Relaxed point defects in In3Te2Se (C2/m)

Each is one defect in a periodic cell, named by the atoms that it adds and removes. Nearby atoms may have rearranged, and its site needn't be the most stable one. Unless it was free, the lattice is the bulk crystal's, which may come from another functional.

One In vacancy (In23Se8Te16, charge +1), loosely relaxed in r2SCAN+rVV10:
47
Lattice="-9.0193 6.329 -0.0699 -2.3294 4.2193 10.5384 9.0193 10.5483 0.0699" pbc="T T T"
In 6.288 8.417 0.745
In -2.802 10.482 0.729
In -2.759 2.14 0.762
In -2.816 6.352 0.795
Te -1.125 12.622 1.629
Te -1.071 8.431 1.662
Te 7.902 10.557 1.717
Te -1.146 4.258 1.8
Se 2.259 6.282 1.872
Se -6.93 8.5 2.026
Se 2.22 10.537 1.955
Se 2.191 14.834 2.026
In -5.263 6.52 2.148
In 3.884 8.416 2.127
In -5.211 10.412 2.111
In 3.844 12.671 2.241
In -2.221 8.456 4.294
In -2.216 12.684 4.28
In -2.217 16.912 4.306
In -2.295 4.307 4.453
Te -4.083 14.803 4.716
Te -4.135 6.414 4.82
Te -4.05 10.567 4.757
Te 4.921 12.686 4.876
Te 1.9 6.369 5.381
Te -7.351 8.483 5.739
Te 1.753 10.59 5.718
Te 1.665 14.801 5.802
In -0.033 8.39 5.997
In -0.063 4.419 6.204
In -0.187 12.647 6.169
In -0.217 16.907 6.229
In -6.083 12.502 7.913
In -6.279 8.428 8.302
In 2.754 10.495 8.355
In 2.61 14.718 8.475
Se -4.713 14.639 8.614
Se -4.753 6.275 8.673
Te -0.987 7.852 8.722
Se -4.602 10.432 8.685
Se 4.321 12.645 8.659
Te -1.32 12.418 8.814
Te -1.342 16.909 8.891
Te -8.688 11.724 8.977
In 0.421 10.356 9.842
In 0.199 14.652 9.868
In 0.525 18.702 10.078

One In vacancy (In23Se8Te16, charge +3), relaxed in r2SCAN+rVV10:
47
Lattice="-9.0193 6.329 -0.0699 -2.3294 4.2193 10.5384 9.0193 10.5483 0.0699" pbc="T T T"
In -2.758 2.104 0.598
In 6.259 8.472 0.699
In -2.81 6.519 0.846
In -2.767 10.471 0.864
Te -1.194 4.293 1.505
Te 7.939 10.581 1.62
Te -1.16 12.683 1.638
Se 2.273 14.888 1.702
Se 2.186 10.63 1.879
Se 2.25 6.341 1.978
Te -1.059 8.466 1.967
In 3.857 12.708 2.047
In 3.862 8.545 2.188
In -5.225 6.474 2.256
In -5.157 10.548 2.358
Se -6.939 8.513 2.864
In -2.285 4.155 4.137
In -2.255 16.934 4.156
In -2.164 12.713 4.321
In -2.29 8.389 4.575
Te 4.86 12.649 4.726
Te -4.065 14.807 4.731
Te -4.085 6.225 4.86
Te -3.986 10.603 4.975
Te 1.875 6.264 5.462
Te -7.253 8.356 5.568
Te 1.723 14.685 5.676
In -0.083 4.256 5.804
Te 1.678 10.417 5.85
In -0.218 16.724 6.009
In -0.154 12.589 6.221
In -0.087 8.2 6.34
In -6.253 12.695 8.044
In -6.207 8.474 8.382
In 2.872 10.523 8.382
In 2.666 14.794 8.359
Te -1.14 4.639 8.535
Se -4.656 6.351 8.514
Se 4.374 12.717 8.621
Se -4.743 10.662 8.738
Se -4.664 14.684 8.745
Te -1.353 16.995 8.676
Te -1.29 12.582 8.876
Te 0.186 6.992 9.265
In -8.795 8.61 9.547
In 0.257 14.864 9.792
In 0.681 10.946 10.056

One In vacancy (In23Se8Te16, charge -1), relaxed in r2SCAN+rVV10:
47
Lattice="-9.0193 6.329 -0.0699 -2.3294 4.2193 10.5384 9.0193 10.5483 0.0699" pbc="T T T"
In -2.491 6.315 0.5
In -2.479 10.584 0.545
In -2.627 2.131 0.668
In 6.387 8.415 0.756
Se -6.44 8.448 1.521
Te -0.955 4.194 1.712
Te -0.962 8.445 1.671
Te 7.968 10.559 1.788
Te -0.956 12.712 1.75
In -4.871 6.289 1.904
In -4.87 10.613 1.935
Se 2.376 14.819 1.901
Se 2.356 6.313 1.993
Se 2.354 10.588 1.964
In 3.981 8.441 2.146
In 4 12.703 2.151
In -2.141 4.284 4.313
In -2.147 8.403 4.281
In -2.207 12.668 4.343
In -2.22 16.878 4.349
Te -4.084 6.348 4.656
Te -4.042 10.513 4.674
Te 4.986 12.713 4.834
Te -4.109 14.762 4.764
Te -7.334 8.468 5.652
Te 1.64 10.489 5.806
Te 1.693 14.746 5.787
In -0.193 12.639 6.245
In -0.161 16.882 6.209
In -0.18 4.25 6.297
In -0.229 8.371 6.308
Te -7.397 12.661 7.05
In -6.242 8.503 8.315
In 2.705 10.415 8.469
Se -4.649 10.514 8.489
In 2.673 14.743 8.468
Se -4.606 14.82 8.543
Se -4.692 6.279 8.575
Se 4.265 12.616 8.665
Te -10.532 10.354 8.796
Te -1.306 16.874 8.846
Te -1.554 8.565 8.881
Te -1.34 12.658 8.881
In -0.014 6.322 9.498
In 0.378 18.962 9.8
In 0.289 10.535 9.869
In 0.288 14.771 9.868

One In vacancy (In23Se8Te16, charge -3), relaxed in r2SCAN+rVV10:
47
Lattice="-9.0193 6.329 -0.0699 -2.3294 4.2193 10.5384 9.0193 10.5483 0.0699" pbc="T T T"
In -2.784 6.365 0.507
In -2.838 10.506 0.547
In -2.619 2.118 0.691
In 6.351 8.461 0.777
Te -1.167 8.465 1.65
Te -1.088 4.272 1.679
Te -1.149 12.63 1.711
Se -6.776 8.446 1.849
Te 7.992 10.552 1.816
Se 2.281 6.386 1.946
Se 2.289 10.584 1.944
Se 2.333 14.771 1.945
In -5.111 6.447 2.044
In 3.93 8.457 2.147
In -5.177 10.479 2.053
In 3.976 12.683 2.13
In -2.3 12.65 4.331
In -2.131 4.247 4.357
In -2.171 8.475 4.361
In -2.233 16.883 4.363
Te -4.049 6.335 4.733
Te -4.136 10.536 4.738
Te 4.943 12.69 4.818
Te -4.139 14.798 4.768
Te -7.315 8.387 5.728
Te 1.655 10.585 5.799
Te 1.622 14.741 5.823
Te 1.771 6.304 6.014
In -0.273 12.627 6.227
In -0.105 4.249 6.278
In -0.118 8.355 6.263
In -0.204 16.898 6.256
In -6.233 8.391 8.387
Se -4.554 10.323 8.549
In 2.719 10.6 8.477
In 2.631 14.74 8.503
Se -4.664 6.194 8.607
Se -4.751 14.871 8.554
Se 4.365 12.73 8.69
Te -10.067 10.649 8.869
Te -1.451 12.628 8.853
Te -1.362 16.905 8.884
Te -0.95 8.233 8.962
In -7.498 12.639 9.288
In 0.295 10.571 9.84
In 0.19 14.737 9.838
In 0.379 18.986 9.84

One In vacancy (In23Se8Te16, charge +2, atomic moments summing to 0.6 μB), relaxed in r2SCAN+rVV10:
47
Lattice="-9.0193 6.329 -0.0699 -2.3294 4.2193 10.5384 9.0193 10.5483 0.0699" pbc="T T T"
In -2.774 2.144 0.635
In 6.269 8.484 0.726
In -2.79 6.441 0.798
In -2.734 10.502 0.807
Te -1.138 4.274 1.551
Te 7.915 10.6 1.66
Te -1.137 12.695 1.651
Te -1.073 8.454 1.901
Se 2.207 10.635 1.93
Se 2.219 14.878 1.885
Se 2.267 6.344 1.966
In 3.861 12.741 2.131
In -5.21 6.477 2.172
In 3.872 8.542 2.206
In -5.166 10.492 2.181
Se -6.876 8.5 2.279
In -2.246 4.179 4.205
In -2.209 16.925 4.24
In -2.202 12.67 4.313
In -2.293 8.384 4.512
Te -4.058 14.8 4.745
Te -4.103 6.242 4.812
Te -4.048 10.565 4.847
Te 4.895 12.65 4.786
Te 1.851 6.232 5.44
Te -7.226 8.343 5.627
Te 1.673 14.686 5.741
In -0.049 4.163 5.902
Te 1.635 10.413 5.851
In -0.171 16.836 6.119
In -0.2 12.59 6.235
In -0.113 8.16 6.307
In -6.235 12.702 8.011
In -6.325 8.456 8.332
In 2.864 10.53 8.366
In 2.652 14.799 8.404
Te -1.091 4.622 8.625
Se -4.704 6.354 8.554
Se 4.365 12.721 8.643
Se -4.777 10.627 8.685
Se -4.637 14.708 8.683
Te -1.346 17.043 8.764
Te -1.305 12.608 8.899
Te 0.178 7.055 9.178
In -8.719 8.597 9.761
In 0.248 14.892 9.838
In 0.684 10.975 10.051

One In vacancy (In23Se8Te16, charge -2, atomic moments summing to 0.6 μB), relaxed in r2SCAN+rVV10:
47
Lattice="-9.0193 6.329 -0.0699 -2.3294 4.2193 10.5384 9.0193 10.5483 0.0699" pbc="T T T"
In -2.628 2.104 0.686
In -2.798 6.361 0.695
In -2.826 10.522 0.69
In 6.347 8.464 0.77
Te -1.083 4.279 1.648
Te -1.142 8.467 1.743
Te -1.137 12.634 1.704
Te 8.012 10.549 1.777
Se -6.867 8.472 1.938
Se 2.298 10.588 1.927
Se 2.287 6.4 1.968
Se 2.3 14.769 1.954
In -5.201 6.487 2.074
In -5.22 10.461 2.092
In 3.968 12.692 2.129
In 3.943 8.469 2.167
In -2.17 4.234 4.326
In -2.276 12.646 4.347
In -2.2 16.898 4.327
In -2.251 8.486 4.415
Te -4.07 6.311 4.758
Te -4.16 10.572 4.79
Te 4.94 12.671 4.808
Te -4.091 14.811 4.781
Te -7.258 8.365 5.738
Te 1.684 6.324 5.814
Te 1.691 10.562 5.818
Te 1.653 14.737 5.811
In -0.115 4.161 6.2
In -0.23 12.619 6.227
In -0.182 16.888 6.228
In -0.181 8.426 6.279
In -6.294 8.344 8.423
In 2.726 10.595 8.498
In 2.675 14.76 8.483
Se -4.61 6.238 8.606
Se -4.961 10.6 8.627
Se -4.944 14.68 8.631
In -7.182 12.601 8.715
Se 4.396 12.713 8.686
Te -1.406 16.865 8.84
Te -9.833 10.725 8.851
Te -1.428 12.61 8.852
Te -0.736 8.162 9.028
In 0.216 14.741 9.821
In 0.328 10.602 9.881
In 0.326 18.913 9.863

One Te vacancy (In24Se8Te15, charge +2), relaxed in r2SCAN+rVV10:
47
Lattice="-9.0193 6.329 -0.0699 -2.3294 4.2193 10.5384 9.0193 10.5483 0.0699" pbc="T T T"
In -2.656 2.117 0.733
In -2.653 6.331 0.678
In -2.706 10.537 0.681
In 6.28 8.427 0.762
Te -1.038 4.231 1.703
Te -1.058 8.455 1.674
Te -1.086 12.673 1.655
Te 7.939 10.523 1.796
Se -6.752 8.452 1.875
Se 2.231 6.333 1.955
Se 2.251 10.609 1.976
Se 2.291 14.779 1.973
In -5.063 6.396 2.132
In -5.099 10.568 2.09
In 3.873 8.409 2.222
In 3.949 12.68 2.19
In -2.183 4.231 4.331
In -2.189 8.483 4.313
In -2.206 12.656 4.305
In -2.37 16.877 4.296
Te -4.046 6.346 4.762
Te -4.083 10.57 4.753
Te -4.119 14.742 4.792
Te 4.929 12.693 4.876
In 0.081 16.871 5.623
Te -7.175 8.5 5.669
Te 1.814 14.673 5.718
Te 1.707 6.317 5.786
Te 1.694 10.528 5.788
In -0.15 4.205 6.213
In -0.177 8.417 6.205
In -0.178 12.63 6.2
In -6.116 8.379 8.284
In 2.835 14.794 8.35
In -6.324 12.654 8.38
In 2.646 10.504 8.461
Se -4.536 6.279 8.633
Se -4.616 10.559 8.588
Se -4.685 14.764 8.6
Se 4.328 12.606 8.682
Te -1.375 8.415 8.835
Te -10.283 10.4 8.802
Te -1.28 12.765 8.865
In -8.739 12.675 9.782
In 0.245 10.518 9.866
In -8.286 8.831 9.986
In 0.667 14.404 10.057

One Te vacancy (In24Se8Te15, charge -2), relaxed in r2SCAN+rVV10:
47
Lattice="-9.0193 6.329 -0.0699 -2.3294 4.2193 10.5384 9.0193 10.5483 0.0699" pbc="T T T"
In -2.71 6.419 0.593
In -2.711 10.438 0.593
In -2.644 2.135 0.701
In 6.351 8.444 0.744
Te -1.077 4.301 1.611
Te -0.984 8.449 1.627
Te -1.102 12.618 1.617
Te 7.955 10.546 1.816
Se 2.332 10.58 1.927
Se 2.356 6.316 1.988
Se -6.78 8.453 2.006
Se 2.346 14.808 1.965
In 3.963 8.451 2.146
In -5.028 10.483 2.129
In -5.015 6.395 2.153
In 3.987 12.707 2.189
In -2.155 12.623 4.299
In -1.905 4.209 4.43
In -2.246 16.904 4.378
In -1.825 8.312 4.473
Te -4.08 14.712 4.75
Te -3.9 6.308 4.769
Te -3.886 10.426 4.754
Te 4.984 12.743 4.844
Te -7.241 8.375 5.716
Te 1.863 10.638 5.694
Te 1.715 14.823 5.787
In -0.086 12.643 6.156
In -0.175 16.934 6.228
In 0.265 4.566 6.336
In 0.337 8.186 6.462
In -6.901 12.715 7.951
In -6.335 8.442 8.379
In 2.659 10.48 8.41
In 2.722 14.766 8.445
Se -4.942 10.707 8.501
Se -4.851 14.618 8.516
Se -4.655 6.316 8.617
Se 4.317 12.612 8.669
Te -1.267 12.65 8.791
Te -1.465 4.142 8.861
Te -1.517 8.498 8.863
Te -1.327 16.859 8.866
In 0.252 10.467 9.846
In 0.322 14.77 9.836
In -8.957 12.663 9.864
In 0.271 19.039 9.853

One Te vacancy (In24Se8Te15, charge -4), relaxed in r2SCAN+rVV10:
47
Lattice="-9.0193 6.329 -0.0699 -2.3294 4.2193 10.5384 9.0193 10.5483 0.0699" pbc="T T T"
In 6.344 8.625 0.402
In -2.656 2.156 0.601
In -2.597 10.568 0.631
In -2.713 6.303 0.652
Te 8.02 10.596 1.571
Te -1.059 12.738 1.591
Te -1.034 4.285 1.715
Te -1.031 8.428 1.652
Se 2.456 6.419 1.849
Se -6.685 8.514 1.88
Se 2.409 10.619 1.867
In -4.994 10.594 2.027
In -5.108 6.304 2.069
In 4.113 8.583 2.094
In 3.992 12.773 2.139
Se 2.277 14.827 2.148
In -2.151 8.429 4.309
In -2.085 12.744 4.3
In -2.206 4.232 4.362
In -1.812 16.811 4.38
Te -3.975 10.583 4.707
Te -4.023 14.774 4.721
Te -4.068 6.392 4.752
Te 5.081 12.577 4.758
Te 1.776 10.499 5.69
Te 1.719 6.224 5.775
Te -7.571 8.235 5.914
Te 1.931 14.763 5.971
In -0.084 8.405 6.173
In 0.007 12.746 6.174
In -0.207 4.126 6.27
In -0.393 16.53 6.916
In 2.914 10.508 8.315
In -6.357 12.539 8.405
Se 4.86 12.212 8.477
Se -4.651 14.603 8.547
Se -4.734 6.55 8.556
Se -4.815 10.438 8.592
In 3.01 14.667 8.671
Te -1.45 4.308 8.812
In -6.896 8.346 8.799
Te -1.16 8.582 8.828
Te -1.121 12.825 8.811
In 0.374 15.356 9.662
In 0.531 10.73 9.761
In -8.775 12.623 9.767
In -0.831 18.336 9.974

One Te vacancy (In24Se8Te15, charge +1, atomic moments summing to 0.4 μB), relaxed in r2SCAN+rVV10:
47
Lattice="-9.0193 6.329 -0.0699 -2.3294 4.2193 10.5384 9.0193 10.5483 0.0699" pbc="T T T"
In -2.591 2.078 0.745
In -2.643 6.318 0.684
In -2.705 10.537 0.675
In 6.348 8.465 0.796
Te -1.062 12.654 1.639
Te -1.005 4.234 1.698
Te -1.057 8.458 1.684
Te -0.999 16.85 1.833
Se 2.272 6.375 1.943
Se -6.736 8.427 1.865
Se 2.288 10.621 1.901
Se 2.335 14.722 1.889
In -5.06 6.335 2.061
In -5.104 10.566 2.067
In 3.924 8.472 2.157
In 4.01 12.655 2.194
In -2.166 4.232 4.33
In -2.218 8.467 4.317
In -2.211 12.67 4.295
In -2.251 16.885 4.446
Te -4.06 6.324 4.734
Te -4.099 10.574 4.738
Te -4.101 14.772 4.769
Te 4.946 12.696 4.883
Te -7.207 8.429 5.668
Te 1.739 14.77 5.713
Te 1.703 6.329 5.781
Te 1.692 10.542 5.779
In -0.116 4.176 6.197
In -0.188 8.428 6.205
In -0.164 12.671 6.176
In -0.084 16.904 6.3
In -6.132 8.373 8.28
In 2.831 14.795 8.315
In -6.335 12.639 8.379
In 2.651 10.535 8.459
Se -4.521 6.271 8.633
Se -4.625 10.555 8.593
Se -4.708 14.766 8.59
Se 4.34 12.623 8.7
Te -10.276 10.348 8.777
Te -1.277 12.821 8.837
Te -1.338 8.425 8.852
In -8.746 12.611 9.776
In 0.498 18.887 9.83
In 0.252 10.594 9.856
In 0.487 14.808 9.857

One Te vacancy (In24Se8Te15, charge -1, atomic moments summing to 0.6 μB), relaxed in r2SCAN+rVV10:
47
Lattice="-9.0193 6.329 -0.0699 -2.3294 4.2193 10.5384 9.0193 10.5483 0.0699" pbc="T T T"
In -2.728 6.431 0.604
In -2.691 10.458 0.612
In -2.652 2.13 0.689
In 6.358 8.442 0.733
Te -1.092 4.308 1.612
Te -0.98 8.444 1.642
Te -1.074 12.625 1.606
Te 7.972 10.552 1.779
Se 2.337 10.58 1.944
Se 2.362 6.316 2
Se -6.787 8.475 2.018
Se 2.329 14.804 1.962
In -5.056 6.394 2.134
In -5.016 10.495 2.134
In 3.976 8.454 2.151
In 3.987 12.705 2.185
In -2.125 12.646 4.284
In -1.996 4.26 4.384
In -1.902 8.307 4.411
In -2.207 16.893 4.35
Te -4.052 14.721 4.748
Te -3.969 6.333 4.763
Te -3.86 10.45 4.758
Te 5.011 12.725 4.838
Te -7.29 8.493 5.732
Te 1.77 10.486 5.764
Te 1.733 14.795 5.783
In -0.093 12.614 6.176
In -0.148 16.93 6.212
In 0.108 4.58 6.334
In 0.215 8.048 6.376
In -6.788 12.702 8.051
In -6.337 8.452 8.39
In 2.684 10.503 8.449
In 2.721 14.769 8.449
Se -4.897 10.696 8.505
Se -4.83 14.632 8.524
Se -4.664 6.336 8.601
Se 4.339 12.624 8.652
Te -1.407 8.466 8.816
Te -1.269 12.646 8.81
Te -1.318 16.858 8.843
Te -1.424 4.174 8.859
In 0.281 10.495 9.87
In -8.895 12.654 9.904
In 0.323 14.773 9.85
In 0.272 19.018 9.858

One Te vacancy (In24Se8Te15, charge -3, atomic moments summing to 0.6 μB), relaxed in r2SCAN+rVV10:
47
Lattice="-9.0193 6.329 -0.0699 -2.3294 4.2193 10.5384 9.0193 10.5483 0.0699" pbc="T T T"
In -2.716 6.405 0.581
In -2.691 10.476 0.645
In -2.678 2.153 0.692
In 6.339 8.446 0.762
Te -1.08 4.28 1.59
Te -0.999 8.437 1.613
Te -1.086 12.659 1.686
Te 7.915 10.566 1.833
Se 2.286 10.55 1.91
Se 2.322 6.324 1.957
Se -6.744 8.443 2.002
Se 2.344 14.821 1.957
In 3.935 8.437 2.147
In -5.049 10.501 2.126
In -4.994 6.394 2.182
In 3.941 12.688 2.163
In -2.206 12.625 4.34
In -1.95 4.127 4.434
In -2.305 16.929 4.391
In -1.863 8.426 4.496
Te -3.88 6.323 4.776
Te -4.035 10.514 4.769
Te 4.862 12.713 4.823
Te -4.121 14.723 4.762
Te -7.286 8.424 5.717
Te 1.853 10.593 5.709
Te 1.651 14.825 5.786
In -0.104 12.59 6.157
In -0.208 16.98 6.222
In 0.199 4.705 6.289
In 0.335 8.014 6.408
In -6.623 12.732 7.84
In -6.328 8.442 8.355
In 2.667 10.485 8.414
In 2.684 14.762 8.439
Se -4.796 10.59 8.512
Se -4.682 6.286 8.608
Se -4.722 14.734 8.589
Se 4.306 12.638 8.683
Te -10.411 10.517 8.829
Te -1.301 12.617 8.787
Te -1.393 8.386 8.876
Te -1.326 16.878 8.879
In 0.251 10.445 9.821
In -8.674 12.616 9.85
In 0.279 14.745 9.823
In 0.295 19.052 9.848

One Se vacancy (In24Se7Te16, charge +2), relaxed in r2SCAN+rVV10:
47
Lattice="-9.0193 6.329 -0.0699 -2.3294 4.2193 10.5384 9.0193 10.5483 0.0699" pbc="T T T"
In -2.439 10.568 0.614
In -2.65 2.155 0.685
In -2.688 6.298 0.687
In 6.592 8.437 0.685
Te -1.026 4.255 1.728
Te -1.059 8.392 1.779
Te 8.011 10.62 1.796
Te -0.973 12.663 1.764
Se -6.713 8.419 1.864
Se 2.224 14.789 1.935
Se 2.318 10.631 1.958
In -5.083 6.256 2.097
In -4.763 10.123 2.058
In 4.286 8.929 2.16
In 3.964 12.783 2.155
In -2.226 4.248 4.35
In -2.287 8.415 4.409
In -2.257 12.67 4.37
In -2.182 16.952 4.393
Te -4.156 6.313 4.785
Te -4.149 10.577 4.764
Te 4.909 12.682 4.833
Te -4.095 14.817 4.782
Te 1.687 6.313 5.734
Te -7.301 8.431 5.704
Te 1.631 10.527 5.782
Te 1.712 14.733 5.779
In -0.178 4.187 6.206
In -0.213 8.357 6.232
In -0.211 12.696 6.241
In -0.123 16.865 6.237
In 2.928 10.514 8.31
In -6.347 12.596 8.347
In -6.338 8.416 8.381
In 2.71 14.765 8.446
Se -4.6 14.676 8.548
Se -4.67 6.315 8.601
Se -4.68 10.52 8.602
Se 4.433 12.659 8.618
Te -10.376 10.526 8.769
Te -1.329 16.847 8.845
Te -1.392 8.394 8.878
Te -1.355 12.655 8.904
In 0.372 10.507 9.413
In -8.745 12.619 9.756
In 0.277 18.986 9.844
In 0.313 14.778 9.853

One Se vacancy (In24Se7Te16, charge -2), relaxed in r2SCAN+rVV10:
47
Lattice="-9.0193 6.329 -0.0699 -2.3294 4.2193 10.5384 9.0193 10.5483 0.0699" pbc="T T T"
In 2.833 6.28 0.045
In -2.53 6.401 0.643
In -2.54 2.055 0.671
In -2.623 10.46 0.705
In 6.175 8.564 0.826
Te -0.977 4.244 1.656
Te -1.091 12.728 1.668
Te -0.901 16.878 1.706
Se -6.715 8.296 1.799
Te -0.849 8.4 1.772
In -5.252 10.586 1.79
Se 2.255 10.776 1.934
Se 2.442 14.791 1.899
In -4.946 6.349 2.012
In 3.558 8.325 2.034
In 4.063 12.659 2.108
In -2.15 4.23 4.279
In -2.186 8.549 4.323
In -2.212 12.699 4.287
In -2.178 16.856 4.268
Te -4.156 10.605 4.489
Te -4.112 14.796 4.572
Te -4.01 6.352 4.706
Te 4.999 12.678 4.798
Te 1.676 6.384 5.708
Te -7.27 8.397 5.696
Te 1.659 14.699 5.795
Te 1.718 10.549 5.913
In -0.107 4.209 6.148
In -0.168 16.847 6.177
In -0.212 8.491 6.307
In -0.247 12.581 6.314
In -6.283 12.687 8.321
In -6.276 8.414 8.378
Se -4.634 10.537 8.531
Se -4.607 14.726 8.546
In 2.703 14.706 8.465
Se -4.645 6.288 8.566
Te -10.318 10.509 8.696
In 2.634 10.523 8.666
Se 4.356 12.643 8.664
Te -1.33 16.864 8.803
Te -1.22 8.506 8.955
Te -1.164 12.493 9.037
In -8.701 12.637 9.715
In 0.316 18.962 9.805
In 0.299 14.772 9.874

One Se vacancy (In24Se7Te16, charge -4), relaxed in r2SCAN+rVV10:
47
Lattice="-9.0193 6.329 -0.0699 -2.3294 4.2193 10.5384 9.0193 10.5483 0.0699" pbc="T T T"
In -2.579 2.051 0.662
In -2.49 6.365 0.667
In -3.177 10.442 0.762
In 5.6 8.425 0.915
Te -1.415 12.694 1.467
Te -0.902 4.182 1.619
Te -0.953 8.532 1.581
Te 7.857 10.367 1.652
Se -6.741 8.225 1.819
Se 2.157 10.864 1.856
Se 2.446 14.818 1.871
In -4.918 6.357 2.014
In 4.019 12.659 2.089
In -5.683 10.901 2.37
In 2.985 8.095 2.624
In -1.947 8.438 4.241
In -2.104 12.642 4.18
In -2.099 16.847 4.244
In -2.036 4.157 4.262
Te -3.851 6.31 4.68
Te -3.814 10.457 4.807
Te 5.054 12.659 4.775
Te -3.841 14.765 4.861
Te 1.908 6.257 5.72
Te -7.101 8.424 5.683
Te 1.808 14.792 5.733
Te 1.888 10.521 5.806
In -0.051 12.606 6.041
In 0.01 4.185 6.148
In -0.064 16.92 6.123
In 0.055 8.406 6.153
In -6.188 8.442 8.383
In -6.161 12.65 8.358
In 2.723 14.727 8.453
Se -4.601 6.299 8.567
Se -4.503 10.503 8.585
Te -1.225 12.713 8.637
Te -10.21 10.572 8.673
In 2.443 10.56 8.708
Se -4.712 14.785 8.664
Te -1.258 16.937 8.739
Te -1.066 8.453 8.777
Se 4.271 12.673 8.79
In -8.543 12.684 9.801
In 0.308 14.78 9.84
In 0.378 18.998 9.774
In 0.089 10.736 10.507

One Se vacancy (In24Se7Te16, charge +1, atomic moments summing to 0.5 μB), relaxed in r2SCAN+rVV10:
47
Lattice="-9.0193 6.329 -0.0699 -2.3294 4.2193 10.5384 9.0193 10.5483 0.0699" pbc="T T T"
In -2.654 6.304 0.638
In -2.471 10.496 0.638
In -2.666 2.147 0.654
In 6.566 8.386 0.656
Te -1.026 4.236 1.696
Te -1.028 8.373 1.783
Se -6.67 8.479 1.812
In -5.062 10.613 1.818
Te 7.959 10.586 1.767
Te -0.998 12.643 1.792
Se 2.276 14.834 1.911
Se 2.335 10.628 1.961
In -5.045 6.362 2.058
In 4.199 8.772 2.104
In 3.965 12.777 2.151
In -2.226 4.259 4.315
In -2.313 8.495 4.381
In -2.24 12.654 4.441
In -2.223 16.92 4.363
Te -4.22 10.618 4.562
Te -4.137 6.337 4.749
Te 4.914 12.694 4.822
Te -4.114 14.793 4.753
Te 1.631 6.348 5.714
Te -7.334 8.414 5.674
Te 1.679 10.516 5.756
Te 1.662 14.695 5.799
In -0.187 4.196 6.179
In -0.158 16.841 6.212
In -0.241 8.448 6.265
In -0.197 12.584 6.368
In -6.327 8.424 8.342
In -6.332 12.601 8.313
In 2.781 10.472 8.365
In 2.737 14.774 8.443
Se -4.655 10.516 8.54
Se -4.642 6.335 8.574
Se 4.394 12.624 8.597
Se -4.597 14.664 8.55
Te -10.383 10.51 8.741
Te -1.329 16.822 8.838
Te -1.242 8.483 8.945
Te -1.115 12.482 9.099
In -8.733 12.599 9.718
In 0.285 18.98 9.818
In 0.347 14.78 9.86
In 0.598 10.363 10.142

One Se vacancy (In24Se7Te16, charge -1, atomic moments summing to 0.6 μB), relaxed in r2SCAN+rVV10:
47
Lattice="-9.0193 6.329 -0.0699 -2.3294 4.2193 10.5384 9.0193 10.5483 0.0699" pbc="T T T"
In -2.557 6.365 0.639
In -2.596 2.089 0.656
In -2.584 10.479 0.674
In 6.294 8.5 0.757
Te -0.988 4.229 1.661
Te -1.074 12.701 1.709
Se -6.681 8.363 1.81
Te -0.92 8.406 1.78
In -5.162 10.597 1.827
Te 8.052 10.559 1.753
Se 2.276 10.692 1.937
Se 2.394 14.801 1.895
In -4.963 6.344 2.026
In 3.735 8.368 1.992
In 4.021 12.673 2.124
In -2.161 4.229 4.285
In -2.238 12.681 4.343
In -2.207 16.861 4.276
In -2.228 8.526 4.36
Te -4.184 10.604 4.543
Te -4.137 14.785 4.595
Te -4.04 6.334 4.72
Te 4.978 12.679 4.803
Te 1.661 6.384 5.714
Te -7.291 8.392 5.683
Te 1.656 14.702 5.792
Te 1.705 10.548 5.871
In -0.121 4.205 6.154
In -0.181 16.841 6.176
In -0.215 8.493 6.315
In -0.236 12.588 6.327
In -6.285 12.66 8.318
In -6.284 8.419 8.356
Se -4.627 10.53 8.531
In 2.71 14.739 8.452
Se -4.636 6.306 8.561
In 2.643 10.516 8.599
Se 4.359 12.646 8.647
Se -4.607 14.717 8.553
Te -10.326 10.524 8.708
Te -1.335 16.87 8.812
Te -1.178 8.53 9
Te -1.149 12.5 9.053
In -8.688 12.622 9.722
In 0.318 18.976 9.802
In 0.306 14.791 9.86
In 0.536 10.509 10.508

One Se vacancy (In24Se7Te16, charge -3, atomic moments summing to 0.6 μB), relaxed in r2SCAN+rVV10:
47
Lattice="-9.0193 6.329 -0.0699 -2.3294 4.2193 10.5384 9.0193 10.5483 0.0699" pbc="T T T"
In -2.608 2.074 0.652
In -2.464 6.383 0.654
In -2.818 10.4 0.704
In 5.604 8.437 0.908
Te -0.925 4.189 1.626
Te -1.347 12.751 1.561
Te -0.848 8.442 1.739
Te 7.84 10.405 1.655
Se -6.689 8.291 1.784
Se 2.151 10.915 1.903
Se 2.435 14.871 1.871
In -4.897 6.375 1.996
In -5.372 10.729 2.004
In 4.012 12.712 2.114
In 2.849 8.136 2.555
In -2.193 12.677 4.249
In -2.151 16.867 4.241
In -2.084 4.195 4.256
In -2.082 8.5 4.328
Te -4.03 10.524 4.648
Te -3.927 6.328 4.691
Te -3.992 14.805 4.708
Te 5.022 12.69 4.794
Te 1.793 6.323 5.705
Te -7.173 8.412 5.672
Te 1.789 10.557 5.816
Te 1.713 14.744 5.767
In -0.04 4.19 6.13
In -0.127 16.897 6.146
In -0.065 8.46 6.245
In -0.18 12.61 6.206
In -6.185 12.653 8.329
In -6.219 8.444 8.366
In 2.742 14.72 8.446
Se -4.612 6.312 8.557
Se -4.527 10.521 8.552
In 2.679 10.517 8.592
Se -4.566 14.709 8.58
Te -10.267 10.536 8.663
Se 4.333 12.664 8.774
Te -1.253 16.876 8.782
Te -1.083 8.496 8.898
Te -1.112 12.572 8.91
In -8.6 12.623 9.722
In 0.358 18.983 9.779
In 0.378 14.771 9.92
In 0.506 10.586 10.48
